Relaxed structures from a DFT study of a free-standing (101) film of 8 cation layers cut from polar orthorhombic (Pca21) ZrO2; polar axis c, in-plane lattice relaxed, with areas as cut, bare, faces named by its polarization as cut

They can include metastable forms, forms that only their symmetry keeps from distorting, and reference structures, such as a clean host or a free molecule. Many lattices were held, and may come from another functional. Learned potentials proposed many of the starting structures, and made any amorphous part.

A film (32 O and 16 Zr atoms), relaxed in r2SCAN+rVV10 with the lattice free:
48
Lattice="5.1866 0.0221 0 0.0295 6.9628 0 0 0 28.3" pbc="T T F"
O 1.586 5.454 6.979
O 5.193 2.285 7.342
O 2.56 1.885 7.398
Zr 1.255 0.361 7.701
Zr 1.397 3.621 7.798
O 4.631 6.827 8.304
Zr 3.919 1.776 9.058
O 3.015 3.716 9.106
O 2.457 6.968 9.358
O 0.476 4.318 9.522
O 0.73 1.769 9.722
Zr 3.952 5.467 9.685
O 3.129 2.005 11.06
Zr 1.519 3.439 11.216
O 4.882 6.421 11.153
Zr 1.492 0.296 11.264
O 2.6 5.252 11.311
O 0.64 1.889 12.216
O 0.291 4.234 12.72
O 2.654 0.262 12.932
Zr 4.005 1.807 13.228
O 2.803 3.526 13.215
Zr 3.89 5.449 13.179
O 5.081 0.03 13.659
Zr 1.427 3.634 14.805
O 2.595 5.561 14.856
O 5.146 2.233 14.971
O 2.605 1.673 15.061
Zr 1.208 0.156 15.167
O 5.161 5.064 15.275
O 2.531 3.681 16.515
O 5.041 0.254 16.731
Zr 3.817 5.258 16.867
Zr 3.675 1.933 16.956
O 2.462 0.012 17.054
O 4.891 3.517 17.412
Zr 1.097 0.058 18.633
O 2.263 2.03 18.625
O 2.196 5.094 18.768
O 4.766 5.6 18.877
O 4.811 1.559 19.015
Zr 0.84 3.547 19.224
O 1.965 0.145 20.397
Zr 3.402 1.75 20.495
Zr 3.413 5.356 20.483
O 4.615 3.615 20.658
O 2.154 3.472 20.859
O 4.195 0.033 21.321
